Relaxed surfaces of HfTi4N6 (Cmcm)

Miller indices refer to the conventional cell with roughly a = 3.0 Å, b = 9.9 Å, c = 15.2 Å. A slab's termination, or an adsorbate's site, needn't be the most stable one. Unless it was free, the lattice is the bulk crystal's, which may come from another functional.

A (130) slab (10 Hf, 60 N and 40 Ti atoms), relaxed in r2SCAN:
110
Lattice="6.6255 0 0 0 15.1678 0 0 0 26.3064" pbc="T T F"
N 5.925 3.792 7.5
Hf 3.834 3.792 7.834
N 1.959 2.475 8.024
N 1.959 5.109 8.024
Ti 6.51 2.086 8.228
Ti 6.51 5.498 8.228
N 4.612 1.374 8.377
N 4.612 6.21 8.377
Ti 2.607 0.816 8.678
Ti 2.607 6.768 8.678
N 0.637 0.032 8.757
N 0.637 7.552 8.757
Ti 5.289 8.183 9.094
N 3.306 8.742 9.142
N 3.306 14.01 9.142
Ti 5.289 14.569 9.094
Ti 1.41 9.505 9.471
N 5.977 9.953 9.549
N 5.977 12.799 9.549
Ti 1.41 13.247 9.471
Hf 1.735 3.792 9.815
N 3.906 3.792 9.8
N 2.158 11.376 9.753
Hf 4.357 11.376 9.923
N 6.57 2.497 10.146
N 6.57 5.086 10.146
Ti 4.568 1.999 10.398
Ti 4.568 5.585 10.398
N 2.612 1.331 10.569
N 2.612 6.253 10.569
Ti 0.661 0.688 10.81
Ti 0.661 6.896 10.81
N 5.29 0.018 10.953
N 5.29 7.566 10.953
Ti 3.331 8.26 11.181
Ti 3.331 14.492 11.181
N 1.374 8.916 11.31
N 1.374 13.836 11.31
Ti 6.032 9.586 11.603
Ti 6.032 13.166 11.603
N 4.031 10.088 11.707
N 4.031 12.663 11.707
N 1.904 3.792 11.959
Hf 6.368 3.792 12.041
Hf 2.24 11.376 12.037
N 0.086 11.376 12.124
N 4.603 2.5 12.413
N 4.603 5.084 12.413
Ti 2.568 2.047 12.513
Ti 2.568 5.537 12.513
N 0.63 1.321 12.758
N 0.63 6.263 12.758
Ti 5.293 0.675 12.959
Ti 5.293 6.909 12.959
N 3.317 0 13.153
N 3.317 7.584 13.153
Ti 1.341 8.259 13.348
Ti 1.341 14.493 13.348
N 6.005 8.905 13.549
N 6.005 13.847 13.549
Ti 4.067 9.631 13.794
Ti 4.067 13.121 13.794
N 2.032 10.083 13.894
N 2.032 12.668 13.894
N 6.549 3.792 14.182
Hf 4.395 3.792 14.269
Hf 0.266 11.376 14.265
N 4.731 11.376 14.347
N 2.604 2.504 14.6
N 2.604 5.079 14.6
Ti 0.602 2.002 14.704
Ti 0.602 5.582 14.704
N 5.261 1.332 14.996
N 5.261 6.252 14.996
Ti 3.303 0.676 15.126
Ti 3.303 6.908 15.126
N 1.344 7.602 15.354
N 1.344 15.149 15.354
Ti 5.974 8.272 15.497
Ti 5.974 14.48 15.497
N 4.023 8.915 15.738
N 4.023 13.837 15.738
Ti 2.067 9.583 15.909
Ti 2.067 13.169 15.909
N 0.064 10.081 16.161
N 0.064 12.67 16.161
Hf 2.278 3.792 16.384
N 2.729 11.376 16.506
Hf 4.9 11.376 16.492
N 4.476 3.792 16.554
Ti 5.225 1.921 16.835
N 0.657 2.369 16.757
N 0.657 5.215 16.757
Ti 5.225 5.663 16.835
Ti 1.346 0.599 17.213
N 3.328 1.158 17.164
N 3.328 6.426 17.164
Ti 1.346 6.985 17.213
N 5.997 7.616 17.549
N 5.997 15.136 17.549
Ti 4.028 8.4 17.628
Ti 4.028 14.352 17.628
N 2.022 8.958 17.929
N 2.022 13.794 17.929
Ti 0.125 9.67 18.079
Ti 0.125 13.082 18.079
N 4.675 10.058 18.282
N 4.675 12.693 18.282
Hf 2.801 11.376 18.472
N 0.71 11.376 18.806

A (001) slab (4 Hf, 24 N and 16 Ti atoms), relaxed in r2SCAN:
44
Lattice="2.9624 0 0 0 9.8291 0 0 0 30.1678" pbc="T T F"
N 1.481 2.992 7.504
Hf 0 1.721 8.027
N 1.481 0.232 8.703
N 0 5.296 8.858
Ti 1.481 4.107 9.04
Ti 0 8.899 9.551
N 0 2.612 9.946
N 1.481 7.583 10.096
Ti 0 6.194 10.498
Ti 1.481 1.273 10.668
N 1.481 4.906 11.253
N 0 9.81 11.349
Ti 0 3.573 11.892
Ti 1.481 8.473 12.044
N 1.481 2.262 12.562
N 0 7.155 12.626
Ti 0 0.966 13.268
Ti 1.481 5.934 13.367
N 0 4.492 13.715
N 1.481 9.413 13.819
Hf 1.481 3.428 15.042
N 0 1.856 15.069
N 1.481 6.77 15.099
Hf 0 8.343 15.126
N 0 4.499 16.349
N 1.481 9.407 16.453
Ti 0 1.019 16.801
Ti 1.481 5.881 16.9
N 1.481 2.241 17.542
N 0 7.177 17.606
Ti 0 3.559 18.123
Ti 1.481 8.488 18.276
N 1.481 4.896 18.818
N 0 9.821 18.915
Ti 0 6.188 19.5
Ti 1.481 1.279 19.67
N 0 2.669 20.072
N 1.481 7.526 20.222
Ti 1.481 3.984 20.617
Ti 0 9.022 21.128
N 1.481 0.382 21.31
N 0 5.146 21.464
Hf 1.481 6.636 22.141
N 0 7.907 22.663

A (025) slab (8 Hf, 48 N and 32 Ti atoms), relaxed in r2SCAN with the first 36 atoms held:
88
Lattice="2.9624 0 0 1.4812 28.877 0 0 0 25.2329" pbc="T T F"
N 2.962 14.886 10.689
Ti 1.481 16.327 11.045
N 2.962 17.782 11.082
Hf 1.481 13.291 11.248
Ti 1.481 2.257 11.273
Ti 1.481 19.22 11.27
Ti 2.962 4.941 11.369
Ti 1.481 7.605 11.375
N 2.962 20.712 11.372
Ti 2.962 10.289 11.471
Ti 1.481 22.203 11.474
Hf 1.481 28.132 11.496
N 2.962 23.641 11.662
Ti 1.481 25.096 11.699
N 2.962 26.537 12.055
N 1.481 0.593 12.322
N 2.962 3.222 12.401
N 1.481 5.754 12.57
N 2.962 8.364 12.663
N 1.481 10.974 12.755
N 2.962 13.506 12.924
N 1.481 16.135 13.003
N 1.481 19.068 13.27
Ti 2.962 20.509 13.627
N 1.481 21.964 13.664
Hf 2.962 17.473 13.829
Ti 2.962 6.439 13.855
Ti 2.962 23.402 13.852
Ti 1.481 9.123 13.95
Ti 2.962 11.787 13.957
N 1.481 24.894 13.953
Hf 1.481 3.437 14.078
Ti 1.481 14.471 14.052
Ti 2.962 26.385 14.055
N 1.481 27.823 14.243
Ti 1.481 0.401 14.28
N 1.481 28.671 7.701
N 1.481 2.568 7.832
N 2.962 5.231 7.947
N 1.481 7.904 7.936
N 1.481 10.832 8.154
Ti 1.481 0.81 8.513
Ti 2.962 12.071 8.499
N 1.481 13.644 8.5
Ti 2.962 3.453 8.645
Ti 1.481 6.166 8.668
Hf 2.962 9.089 8.658
Ti 2.962 15.009 8.783
N 1.481 16.486 8.804
Ti 1.481 27.197 8.824
Ti 2.962 17.96 9.047
N 1.481 19.382 9.032
N 1.481 22.252 9.25
Ti 2.962 20.784 9.346
N 1.481 25.27 9.449
Hf 2.962 23.818 9.475
N 2.962 27.898 9.86
N 2.962 1.575 10.052
N 1.481 4.191 10.205
N 2.962 6.82 10.293
N 1.481 9.351 10.432
N 2.962 11.947 10.43
N 2.962 1.861 14.663
N 2.962 4.784 14.902
N 1.481 7.388 14.905
N 2.962 9.935 15.057
N 1.481 12.591 15.165
N 2.962 15.242 15.277
N 1.481 17.787 15.66
N 2.962 20.335 15.68
Hf 1.481 21.817 15.884
Ti 1.481 24.824 15.979
N 2.962 23.35 16.068
N 2.962 26.229 16.299
Ti 1.481 27.645 16.282
N 1.481 0.243 16.53
Ti 1.481 15.809 16.487
Ti 2.962 18.693 16.519
Ti 2.962 1.724 16.562
Hf 2.962 7.625 16.665
Ti 1.481 10.544 16.668
Ti 2.962 13.239 16.698
N 1.481 3.094 16.85
Ti 2.962 4.653 16.832
N 1.481 5.912 17.174
N 1.481 8.837 17.398
N 2.962 11.519 17.412
N 1.481 14.262 17.476

A (013) slab (10 Hf, 60 N and 40 Ti atoms), relaxed in r2SCAN with the first 44 atoms held:
110
Lattice="2.9624 0 0 0 33.1597 0 0 0 26.8334" pbc="T T F"
Ti 1.481 16.624 11.225
Ti 0 13.968 11.426
Ti 1.481 11.285 11.54
Hf 0 8.309 11.996
N 1.481 25.255 12.184
N 1.481 28.2 12.222
N 1.481 20.09 12.339
N 0 22.628 12.31
N 1.481 0.901 12.45
Ti 0 2.396 12.435
Ti 0 5.298 12.434
N 0 17.481 12.45
N 1.481 31.118 12.389
N 1.481 3.844 12.511
Ti 0 29.664 12.466
Ti 0 32.566 12.465
N 0 12.334 12.589
N 1.481 14.872 12.561
N 1.481 6.762 12.677
N 1.481 9.708 12.716
Hf 0 26.653 12.904
Ti 1.481 23.678 13.36
Ti 0 20.994 13.473
Ti 1.481 18.339 13.674
Ti 0 15.655 13.788
Hf 1.481 12.679 14.244
N 0 29.625 14.432
N 0 32.571 14.47
N 0 2.328 14.637
N 0 24.46 14.587
N 1.481 26.999 14.558
Ti 1.481 0.875 14.714
Ti 1.481 3.777 14.713
N 0 5.272 14.698
Ti 1.481 6.766 14.683
Ti 1.481 9.668 14.682
N 1.481 21.851 14.698
N 0 8.215 14.759
N 1.481 16.704 14.837
N 0 19.242 14.809
N 0 11.132 14.925
N 0 14.078 14.964
Hf 1.481 31.024 15.152
Ti 0 28.048 15.608
N 1.481 16.636 7.763
N 1.481 19.561 7.759
N 1.481 22.388 7.87
N 0 13.967 7.959
Ti 0 20.837 8.002
N 1.481 25.246 7.963
N 1.481 28.135 7.958
N 1.481 31.026 7.951
Hf 0 32.627 8.045
N 1.481 11.235 8.103
Ti 0 23.774 8.06
Ti 0 26.721 8.09
N 1.481 0.858 8.226
Ti 0 29.575 8.173
Hf 0 17.89 8.405
Ti 1.481 14.99 8.632
Ti 0 12.307 8.805
Ti 1.481 9.77 9.21
Ti 0 6.934 9.391
N 0 20.859 9.938
N 0 23.786 9.963
Ti 1.481 0.947 10.109
N 1.481 18.28 10.141
N 0 26.685 10.113
N 1.481 7.874 10.203
N 0 15.726 10.177
Ti 1.481 28.174 10.19
N 0 29.63 10.23
Ti 1.481 31.062 10.203
N 0 32.574 10.18
N 0 2.359 10.332
Hf 1.481 3.889 10.292
N 1.481 13.077 10.285
Ti 1.481 25.263 10.263
N 0 5.368 10.37
N 0 10.433 10.373
Hf 1.481 22.24 10.665
Ti 0 19.3 11.123
Ti 1.481 25.32 15.681
Ti 0 22.539 16.066
Ti 1.481 19.903 16.301
Hf 0 17.032 16.535
Ti 0 5.362 16.722
Hf 0 2.322 16.826
Ti 0 8.192 16.8
Ti 0 11.148 16.837
N 1.481 28.778 16.824
N 0 31.37 16.764
N 1.481 3.907 16.925
N 1.481 6.775 16.933
N 1.481 9.682 16.931
Ti 0 14.086 16.898
N 0 26.176 16.913
N 1.481 0.889 17.029
N 1.481 12.538 17.016
N 0 20.975 16.993
N 1.481 23.653 16.97
N 1.481 15.362 17.162
N 1.481 18.301 17.202
Ti 1.481 32.193 17.728
Ti 0 24.664 18.192
Ti 0 29.761 18.271
Ti 1.481 27.173 18.364
N 1.481 30.814 18.987
N 1.481 25.353 19.134
N 0 28.056 19.134
